Relaxed surfaces of Fe3Zr (P3m1)

Miller indices refer to the conventional cell with roughly a = 4.9 Å, c = 8.0 Å. A slab's termination, or an adsorbate's site, needn't be the most stable one. Unless it was free, the lattice is the bulk crystal's, which may come from another functional.

A (10-10) slab (27 Fe and 9 Zr atoms, net moment 60.6 μB), relaxed in r2SCAN with the first 12 atoms held:
36
Lattice="4.9517 0 0 0 8.079 0 0 0 26.457" pbc="T T F"
Zr 2.476 4.541 11.807
Fe 0 6.098 11.788
Zr 2.476 7.666 11.807
Fe 1.24 1.995 12.52
Fe 3.711 1.995 12.52
Fe 0 0.014 13.237
Fe 0 4.064 13.237
Fe 1.254 6.098 13.961
Fe 3.697 6.098 13.961
Fe 2.476 0.459 14.666
Fe 0 1.995 14.669
Zr 2.476 3.411 14.666
Zr 0 4.49 7.472
Fe 2.476 6.081 7.514
Zr 0 7.661 7.607
Fe 1.204 1.998 8.282
Fe 3.747 1.998 8.282
Fe 2.476 4.049 8.899
Fe 2.476 0.02 8.954
Fe 1.211 6.082 9.657
Fe 3.74 6.082 9.657
Fe 0 0.455 10.402
Fe 2.476 1.997 10.385
Zr 0 3.431 10.372
Zr 0 7.649 16.04
Zr 0 4.526 16.131
Fe 2.476 6.06 16.102
Fe 1.236 2 16.804
Fe 3.716 2 16.804
Fe 2.476 8.06 17.504
Fe 2.476 4.041 17.629
Fe 1.195 6.12 18.272
Fe 3.756 6.12 18.272
Fe 0 0.518 18.606
Fe 2.476 1.844 18.985
Zr 0 3.358 18.969

A (11-22) slab (45 Fe and 15 Zr atoms, net moment 101.2 μB), relaxed in r2SCAN with the first 22 atoms held:
60
Lattice="8.5766 0 0 0 9.4757 0 0 0 24.8477" pbc="T T F"
Fe 5.737 3.905 11.015
Fe 7.144 8.589 10.982
Zr 2.859 0.321 11.722
Zr 1.429 5.243 11.835
Fe 0.716 7.941 12.039
Fe 5.004 7.943 12.035
Fe 0 0.878 12.063
Fe 3.564 3.25 12.084
Fe 7.852 3.267 12.057
Fe 4.288 5.606 12.058
Zr 5.718 1.284 12.312
Fe 7.147 5.985 12.29
Fe 1.448 2.611 13.126
Fe 2.856 7.295 13.093
Zr 7.147 8.503 13.833
Zr 5.718 3.949 13.946
Fe 0.716 6.65 14.146
Fe 3.564 1.973 14.167
Fe 7.852 1.956 14.195
Fe 0 4.313 14.169
Fe 5.004 6.647 14.15
Fe 4.288 9.059 14.174
Zr 2.787 3.034 7.53
Zr 1.471 7.765 7.706
Fe 5.015 1.162 7.84
Fe 4.368 8.161 7.816
Fe 0.658 1.08 7.857
Fe 8.567 3.509 7.859
Fe 7.823 5.933 7.896
Zr 5.73 3.93 8.05
Fe 3.583 5.89 7.982
Fe 7.303 8.529 8.452
Fe 2.862 0.415 8.803
Fe 1.447 5.199 8.877
Zr 7.133 1.658 9.629
Zr 5.723 6.516 9.78
Fe 4.289 2.185 9.907
Fe 3.561 4.556 9.933
Fe 0.743 9.246 9.912
Fe 5.002 9.222 9.891
Fe 7.836 4.536 9.96
Fe 0.02 6.88 9.975
Zr 1.43 2.586 10.204
Fe 2.845 7.271 10.22
Fe 2.865 4.689 14.359
Zr 1.429 9.459 14.417
Fe 5.736 1.289 15.238
Fe 7.137 6.023 15.209
Zr 1.453 2.66 16.019
Zr 2.815 7.176 15.965
Fe 7.15 3.361 16.181
Fe 4.993 5.365 16.245
Fe 3.566 0.599 16.256
Fe 7.873 0.696 16.283
Fe 4.317 3.051 16.259
Fe 0.7 5.325 16.263
Fe 8.557 7.808 16.252
Zr 5.778 8.139 16.58
Fe 2.873 4.725 17.182
Fe 1.424 9.461 17.219

A (11-20) slab (45 Fe and 15 Zr atoms, net moment 99.7 μB), relaxed in r2SCAN with the first 24 atoms held:
60
Lattice="8.079 0 0 0 8.5766 0 0 0 26.1576" pbc="T T F"
Fe 6.098 0.724 11.23
Fe 1.995 3.572 11.211
Fe 6.098 5.012 11.197
Fe 1.995 7.86 11.216
Fe 0.459 1.429 12.452
Zr 3.411 1.429 12.452
Fe 6.098 2.84 12.452
Fe 0.014 4.288 12.452
Fe 4.064 4.288 12.452
Fe 1.995 5.721 12.452
Zr 4.541 7.147 12.452
Zr 7.666 7.147 12.452
Fe 6.098 0.724 13.673
Fe 1.995 3.572 13.692
Fe 6.098 5.012 13.706
Fe 1.995 7.86 13.687
Fe 0.014 0 14.928
Fe 4.064 0 14.928
Fe 1.995 1.432 14.928
Zr 4.541 2.859 14.928
Zr 7.666 2.859 14.928
Fe 0.459 5.718 14.928
Zr 3.411 5.718 14.928
Fe 6.098 7.128 14.928
Zr 3.261 1.476 7.488
Fe 6.141 2.756 7.535
Zr 4.553 7.134 7.503
Fe 0.036 4.252 7.56
Fe 4.121 4.273 7.565
Fe 2.05 5.682 7.64
Zr 7.772 7.185 7.6
Fe 0.385 1.48 7.891
Fe 6.081 0.695 8.656
Fe 2 3.531 8.728
Fe 6.119 5.031 8.71
Fe 2.016 7.896 8.677
Fe 6.094 7.127 9.949
Fe 4.061 8.571 9.928
Fe 1.997 1.427 9.992
Zr 4.537 2.844 9.95
Zr 7.65 2.889 10.044
Fe 0.458 5.734 10.011
Zr 3.425 5.723 9.981
Fe 0.011 8.568 9.989
Fe 6.092 0.71 16.213
Fe 2.001 3.587 16.162
Fe 6.045 5.01 16.161
Fe 2.015 7.865 16.207
Fe 0.512 1.424 17.202
Fe 8.059 4.272 17.346
Zr 7.642 7.111 17.303
Zr 3.508 1.475 17.429
Fe 6.118 2.837 17.382
Fe 1.99 5.72 17.441
Fe 4.025 4.271 17.462
Zr 4.492 7.11 17.496
Fe 6.455 0.716 18.537
Fe 1.848 3.371 18.534
Fe 1.787 8.227 18.539
Fe 6.08 5.003 18.581

A (10-13) slab (45 Fe and 15 Zr atoms, net moment 99.4 μB), relaxed in r2SCAN with the first 18 atoms held:
60
Lattice="4.9517 0 0 2.4758 15.1913 0 0 0 26.2443" pbc="T T F"
Fe 2.476 0.838 11.723
Fe 4.952 4.304 11.903
Fe 2.476 7.776 12.061
Zr 4.952 11.554 12.695
Fe 3.697 14.189 12.879
Fe 6.206 14.189 12.879
Fe 2.476 3.33 13.039
Zr 4.952 1.656 13.062
Fe 2.476 10.09 13.052
Fe 1.24 5.964 13.199
Fe 3.711 5.964 13.199
Zr 4.952 8.532 13.259
Fe 2.476 12.398 14.004
Fe 2.476 0.672 14.183
Fe 4.952 4.145 14.342
Zr 2.476 7.922 14.976
Fe 3.73 10.558 15.159
Fe 6.173 10.558 15.159
Fe 2.476 15.027 7.604
Zr 2.476 3.7 8.103
Fe 1.231 6.284 8.447
Fe 3.721 6.284 8.447
Fe 4.952 2.117 8.467
Zr 4.952 8.93 8.521
Zr 2.476 0.615 8.743
Fe 3.676 13.164 8.663
Fe 6.227 13.164 8.663
Fe 2.476 10.569 8.869
Fe 4.952 4.462 9.434
Fe 2.476 7.985 9.584
Fe 4.952 11.377 9.758
Zr 0 0.002 10.442
Fe 1.258 2.637 10.555
Fe 3.694 2.637 10.555
Fe 4.952 13.708 10.733
Zr 2.476 5.296 10.785
Fe 4.952 6.974 10.767
Fe 3.723 9.586 10.935
Fe 6.18 9.586 10.935
Zr 2.476 12.19 11.061
Fe 4.952 6.437 15.332
Zr 4.952 13.237 15.322
Fe 2.476 14.901 15.301
Fe 1.227 2.309 15.523
Fe 3.725 2.309 15.523
Zr 2.476 4.894 15.549
Fe 4.952 8.76 16.277
Fe 2.476 12.25 16.469
Fe 2.476 0.5 16.662
Zr 4.952 4.304 17.315
Fe 4.952 11.189 17.319
Fe 1.253 6.953 17.419
Fe 3.698 6.953 17.419
Fe 2.476 2.845 17.622
Zr 2.476 9.685 17.579
Fe 3.693 13.84 17.724
Fe 6.21 13.84 17.724
Zr 4.952 1.156 17.831
Fe 2.476 5.118 18.469
Fe 4.952 8.856 18.623

A (11-22) slab (45 Fe and 15 Zr atoms, net moment 100.6 μB), relaxed in r2SCAN with the first 18 atoms held:
60
Lattice="8.5766 0 0 0 9.4757 0 0 0 25.5876" pbc="T T F"
Zr 5.718 1.284 10.941
Fe 7.147 5.985 10.919
Fe 2.856 7.295 11.722
Fe 1.448 2.611 11.755
Zr 7.147 8.503 12.462
Zr 5.718 3.949 12.575
Fe 3.564 1.973 12.797
Fe 7.852 1.956 12.824
Fe 0 4.313 12.798
Fe 0.716 6.65 12.775
Fe 5.004 6.647 12.779
Fe 4.288 9.059 12.803
Fe 2.859 4.692 13.03
Zr 1.429 9.466 13.052
Fe 7.144 6.001 13.833
Fe 5.737 1.318 13.866
Zr 2.859 7.209 14.573
Zr 1.429 2.655 14.686
Fe 2.89 0.258 7.654
Zr 7.07 1.72 8.244
Zr 5.766 6.511 8.412
Fe 0.111 6.863 8.546
Fe 4.243 2.152 8.578
Fe 3.536 4.663 8.585
Fe 0.742 9.293 8.597
Fe 4.974 9.252 8.615
Fe 7.849 4.603 8.701
Zr 1.468 2.592 8.773
Fe 2.957 7.375 9.099
Fe 5.719 3.89 9.599
Fe 7.164 8.577 9.571
Zr 2.853 0.37 10.414
Zr 1.44 5.226 10.5
Fe 0 0.895 10.656
Fe 3.553 3.245 10.691
Fe 7.845 3.265 10.658
Fe 4.298 5.6 10.677
Fe 0.713 7.929 10.655
Fe 5.035 7.941 10.668
Fe 3.578 0.661 14.944
Fe 7.858 0.691 14.933
Fe 4.305 3.042 14.914
Fe 0.697 5.348 14.934
Fe 5.005 5.363 14.894
Fe 0.004 7.737 14.938
Fe 7.16 3.397 15.015
Zr 5.731 8.16 15.163
Fe 2.836 4.74 15.98
Fe 1.46 9.474 16.003
Zr 5.769 1.415 16.723
Zr 7.078 5.789 16.702
Fe 2.852 2.164 16.92
Fe 0.783 4.01 16.99
Fe 4.292 6.521 16.982
Fe 7.848 8.764 16.985
Fe 3.612 8.896 17.03
Fe 0.116 1.699 17.059
Fe 4.856 4.04 17.064
Zr 1.472 6.867 17.304
Fe 5.736 8.166 17.958

A (01-13) slab (45 Fe and 15 Zr atoms, net moment 101.1 μB), relaxed in r2SCAN with the first 23 atoms held:
60
Lattice="4.9517 0 0 -2.4758 15.1913 0 0 0 25.886" pbc="T T F"
Fe 0 9.28 11.099
Fe 2.476 5.793 11.311
Fe 0 2.274 11.544
Zr 0 13.761 12.061
Fe -1.254 11.119 12.254
Fe 1.254 11.119 12.254
Zr 2.476 8.468 12.428
Fe 0 0.008 12.46
Zr 0 6.656 12.624
Fe 1.236 4.086 12.682
Fe 3.716 4.086 12.682
Fe 2.476 1.455 12.844
Fe 2.476 12.911 13.38
Fe 0 9.425 13.591
Fe 2.476 5.905 13.825
Zr 0 2.202 14.342
Fe -1.222 14.751 14.535
Fe 1.222 14.751 14.535
Fe 2.476 3.639 14.741
Zr 0 12.099 14.708
Zr 2.476 10.288 14.905
Fe -1.24 7.718 14.963
Fe 1.24 7.718 14.963
Zr 0 6.67 7.589
Fe 1.252 3.845 7.798
Fe 3.699 3.845 7.798
Zr 2.476 1.196 7.88
Fe 2.476 8.212 7.887
Fe -1.259 11.911 8.115
Fe 1.259 11.911 8.115
Zr 2.476 14.401 8.139
Fe 0 9.338 8.604
Fe 2.476 5.708 8.787
Fe 0 2.098 8.962
Fe 0 13.815 9.148
Zr 2.476 10.165 9.861
Fe 1.233 7.498 9.964
Fe 3.718 7.498 9.964
Zr 0 4.831 10.127
Fe 0 11.597 10.152
Zr 2.476 3.001 10.349
Fe 1.237 0.422 10.363
Fe 3.715 0.422 10.363
Fe 2.476 13.036 10.649
Fe 0 5.091 15.112
Fe 2.476 1.355 15.678
Fe 2.476 13.051 15.93
Fe 0 9.553 16.113
Zr 2.476 5.801 16.649
Fe 1.215 3.22 16.771
Fe 3.737 3.22 16.771
Zr 0 0.64 17.044
Fe 0 7.281 17.062
Fe 2.476 8.75 17.093
Zr 0 13.954 17.129
Fe -1.261 11.286 17.262
Fe 1.261 11.286 17.262
Fe 0 5.026 17.809
Fe 2.476 1.547 18.08
Fe 2.476 13.181 18.3

A (0001) slab (18 Fe and 6 Zr atoms, net moment 39.7 μB), relaxed in r2SCAN with the first 8 atoms held:
24
Lattice="4.9517 0 0 -2.4758 4.2883 0 0 0 29.6217" pbc="T T F"
Zr 2.476 1.429 13.171
Fe 0 0 13.598
Fe 0 2.859 14.043
Fe 1.24 0.716 15.579
Fe 3.711 0.716 15.579
Fe 2.476 2.856 15.579
Zr 0 2.859 16.995
Fe 0 0 17.648
Fe 1.247 0.72 7.542
Fe 3.704 0.72 7.542
Fe 2.476 2.848 7.542
Zr 0 2.859 8.901
Fe 0 0 9.532
Zr 2.476 1.429 10.067
Fe 0 1.447 11.593
Fe -1.223 3.565 11.593
Fe 1.223 3.565 11.593
Zr 2.476 1.429 18.119
Fe 0 1.432 19.684
Fe -1.236 3.572 19.684
Fe 1.236 3.572 19.684
Zr 2.476 1.429 21.232
Fe 0 0 21.781
Fe 0 2.859 21.752

A (01-11) slab (27 Fe and 9 Zr atoms, net moment 61.2 μB), relaxed in r2SCAN with the first 12 atoms held:
36
Lattice="4.9517 0 0 -2.4758 9.1465 0 0 0 25.712" pbc="T T F"
Fe 0 3.086 11.288
Fe 1.222 0.6 11.809
Fe 3.73 0.6 11.809
Fe 0 7.611 12.123
Fe -1.24 5.448 12.46
Fe 1.24 5.448 12.46
Zr 2.476 2.987 12.959
Fe 0 1.592 13.678
Zr 2.476 7.704 13.691
Fe 0 4.034 14.021
Zr 2.476 0.226 14.424
Fe 0 6.455 14.358
Fe 2.476 0.951 7.957
Fe -1.256 7.8 8.06
Fe 1.256 7.8 8.06
Fe 2.476 5.633 8.294
Fe 1.247 3.417 8.699
Fe 3.705 3.417 8.699
Zr 0 0.993 9.24
Zr 0 5.675 9.776
Fe 0 8.692 9.916
Fe 2.476 2.036 10.262
Fe 2.476 4.476 10.552
Zr 2.476 7.351 10.633
Fe 2.476 5.097 15.03
Fe 1.25 2.613 15.605
Fe 3.702 2.613 15.605
Fe 0 0.485 15.918
Fe -1.247 7.45 16.259
Fe 1.247 7.45 16.259
Zr 0 4.996 16.704
Zr 2.476 0.578 17.45
Fe 2.476 3.596 17.424
Fe 2.476 6.002 17.791
Fe 2.476 8.587 18.09
Zr 0 2.272 18.161

A (01-12) slab (36 Fe and 12 Zr atoms, net moment 81.1 μB), relaxed in r2SCAN with the first 18 atoms held:
48
Lattice="4.9517 0 0 0 11.7825 0 0 0 26.5643" pbc="T T F"
Zr 2.476 9.622 11.232
Zr 0 11.437 11.39
Fe 1.222 2.29 11.733
Fe 3.73 2.29 11.733
Zr 2.476 4.92 12.055
Fe 0 8.653 12.264
Fe 2.476 0.369 12.717
Fe 0 6.253 12.724
Fe 0 3.83 13.184
Fe 2.476 7.598 13.381
Fe 1.236 10.211 13.732
Fe 3.716 10.211 13.732
Zr 0 0.961 14.172
Zr 2.476 2.776 14.33
Fe 1.254 5.412 14.673
Fe 3.697 5.412 14.673
Zr 0 8.041 14.995
Fe 2.476 11.775 15.205
Fe 1.214 3.936 7.881
Fe 3.738 3.936 7.881
Fe 2.476 1.411 7.953
Zr 0 6.374 8.335
Zr 2.476 8.353 8.44
Fe 1.259 10.988 8.813
Fe 3.692 10.988 8.813
Zr 0 1.829 9.187
Fe 2.476 5.585 9.245
Fe 0 9.047 9.672
Fe 2.476 3.194 9.792
Fe 2.476 0.704 10.277
Fe 0 4.489 10.51
Fe 1.233 7.099 10.753
Fe 3.719 7.099 10.753
Fe 2.476 9.375 15.645
Fe 0 3.508 15.696
Fe 2.476 6.943 16.14
Fe 0 10.702 16.267
Fe 1.235 1.527 16.686
Fe 3.716 1.527 16.686
Zr 2.476 4.123 17.091
Zr 0 5.999 17.343
Fe 1.226 8.572 17.564
Fe 3.726 8.572 17.564
Zr 2.476 11.121 17.924
Fe 0 3.17 18.052
Fe 2.476 6.637 18.531
Fe 0 0.643 18.557
Fe 0 10.127 18.9

A (10-11) slab (27 Fe and 9 Zr atoms, net moment 60.5 μB), relaxed in r2SCAN with the first 12 atoms held:
36
Lattice="4.9517 0 0 2.4758 9.1465 0 0 0 25.752" pbc="T T F"
Fe 2.476 6.871 11.288
Fe 2.476 4.055 11.39
Fe 2.476 1.579 11.716
Fe 4.952 8.227 12.01
Zr 4.952 5.431 12.142
Zr 4.952 0.332 12.672
Fe 1.222 3.036 13.309
Fe 3.73 3.036 13.309
Fe 2.476 5.138 13.604
Fe 3.716 7.223 13.901
Fe 6.187 7.223 13.901
Zr 2.476 0.66 14.464
Fe 4.952 6.198 7.686
Fe 4.952 3.599 7.923
Fe 4.952 8.763 7.956
Fe 4.952 1.108 8.226
Zr 2.476 7.354 8.441
Zr 2.476 2.441 8.835
Fe 3.7 5.01 9.494
Fe 6.204 5.01 9.494
Fe 4.952 7.111 9.883
Fe 1.23 0.103 10.115
Fe 3.721 0.103 10.115
Zr 4.952 2.679 10.675
Fe 4.952 4.861 15.057
Fe 4.952 2.067 15.189
Fe 2.476 8.697 15.491
Fe 2.476 6.203 15.8
Zr 2.476 3.413 15.957
Zr 4.952 7.48 16.413
Fe 1.223 0.962 17.036
Fe 3.729 0.962 17.036
Fe 4.952 3.169 17.395
Fe 3.754 5.296 17.652
Fe 6.149 5.296 17.652
Zr 2.476 7.773 18.157

A (20-21) slab (45 Fe and 15 Zr atoms, net moment 101.9 μB), relaxed in r2SCAN with the first 20 atoms held:
60
Lattice="4.9517 0 0 2.4758 16.7173 0 0 0 24.9045" pbc="T T F"
Fe 4.952 15.631 10.606
Fe 2.476 5.165 10.767
Zr 2.476 10.739 10.786
Fe 3.697 13.517 10.794
Fe 6.206 13.517 10.794
Zr 4.952 6.677 11.187
Fe 2.476 2.828 11.645
Fe 2.476 15.694 12.102
Fe 2.476 0.461 12.498
Fe 3.716 8.821 12.494
Fe 6.187 8.821 12.494
Zr 4.952 11.464 12.458
Fe 2.476 6.722 12.678
Fe 2.476 12.974 12.839
Zr 4.952 1.83 12.859
Fe 1.222 4.608 12.866
Fe 3.73 4.608 12.866
Zr 4.952 14.485 13.26
Fe 2.476 10.637 13.717
Fe 4.952 6.785 14.174
Fe 4.952 3.948 7.585
Fe 4.952 1.604 8.335
Zr 2.476 12.541 8.269
Fe 2.476 0.095 8.375
Fe 3.691 9.919 8.425
Fe 6.213 9.919 8.425
Fe 4.952 7.795 8.514
Zr 2.476 3.011 8.658
Fe 4.952 14.155 8.666
Fe 1.221 5.707 8.789
Fe 3.731 5.707 8.789
Zr 2.476 15.576 9.204
Fe 4.952 11.779 9.502
Fe 2.476 7.863 9.986
Fe 1.234 1.049 10.413
Fe 3.718 1.049 10.413
Zr 4.952 3.669 10.398
Fe 4.952 9.362 10.413
Zr 2.476 2.514 14.553
Fe 2.476 8.286 14.578
Fe 3.727 16.627 14.561
Fe 6.176 16.627 14.561
Fe 2.476 14.535 14.708
Fe 4.952 4.042 14.923
Zr 4.952 9.688 14.944
Fe 3.722 12.414 14.942
Fe 6.182 12.414 14.942
Zr 2.476 5.554 15.338
Fe 4.952 1.646 15.843
Fe 4.952 14.6 16.032
Fe 1.212 7.739 16.538
Fe 3.74 7.739 16.538
Fe 2.476 16.015 16.601
Zr 2.476 10.403 16.656
Fe 4.952 5.628 16.781
Fe 4.952 11.972 16.915
Zr 2.476 0.592 17.02
Fe 1.25 3.402 16.952
Fe 3.702 3.402 16.952
Zr 2.476 13.503 17.243

A (10-13) slab (45 Fe and 15 Zr atoms, net moment 99.4 μB), relaxed in r2SCAN with the first 19 atoms held:
60
Lattice="4.9517 0 0 2.4758 15.1913 0 0 0 26.2237" pbc="T T F"
Zr 2.476 0.603 11.137
Fe 3.711 13.227 11.077
Fe 6.192 13.227 11.077
Fe 4.952 4.469 11.882
Fe 2.476 7.936 12.061
Fe 4.952 11.408 12.22
Zr 2.476 15.185 12.854
Fe 1.254 2.63 13.037
Fe 3.697 2.63 13.037
Zr 2.476 5.288 13.22
Fe 4.952 6.962 13.198
Fe 4.952 13.721 13.21
Fe 3.716 9.596 13.358
Fe 6.187 9.596 13.358
Zr 2.476 12.163 13.417
Fe 2.476 0.838 14.162
Fe 4.952 4.304 14.342
Fe 2.476 7.776 14.5
Zr 4.952 11.554 15.134
Fe 2.476 15.071 7.606
Fe 2.476 3.518 7.723
Zr 4.952 7.322 8.257
Fe 2.476 5.762 8.62
Fe 3.705 9.882 8.6
Fe 6.199 9.882 8.6
Zr 2.476 12.481 8.669
Fe 1.262 1.654 8.794
Fe 3.69 1.654 8.794
Zr 4.952 4.266 8.886
Fe 4.952 14.239 8.865
Fe 2.476 8.082 9.6
Fe 4.952 11.602 9.734
Fe 2.476 15.032 9.929
Zr 2.476 3.627 10.58
Fe 1.217 6.267 10.716
Fe 3.735 6.267 10.716
Fe 4.952 2.172 10.912
Zr 4.952 8.924 10.946
Fe 2.476 10.595 10.94
Fe 3.7 14.183 15.292
Fe 6.204 14.183 15.292
Fe 2.476 3.338 15.445
Zr 4.952 1.702 15.453
Fe 2.476 10.093 15.508
Fe 1.25 5.938 15.675
Fe 3.702 5.938 15.675
Zr 4.952 8.512 15.686
Fe 2.476 12.43 16.506
Fe 2.476 0.661 16.618
Fe 4.952 4.128 16.812
Fe 2.476 14.905 17.401
Zr 2.476 7.932 17.456
Fe 3.747 10.563 17.542
Fe 6.157 10.563 17.542
Zr 4.952 13.346 17.73
Fe 4.952 6.46 17.766
Fe 1.253 2.27 17.867
Fe 3.699 2.27 17.867
Zr 2.476 4.776 17.981
Fe 4.952 8.74 18.595
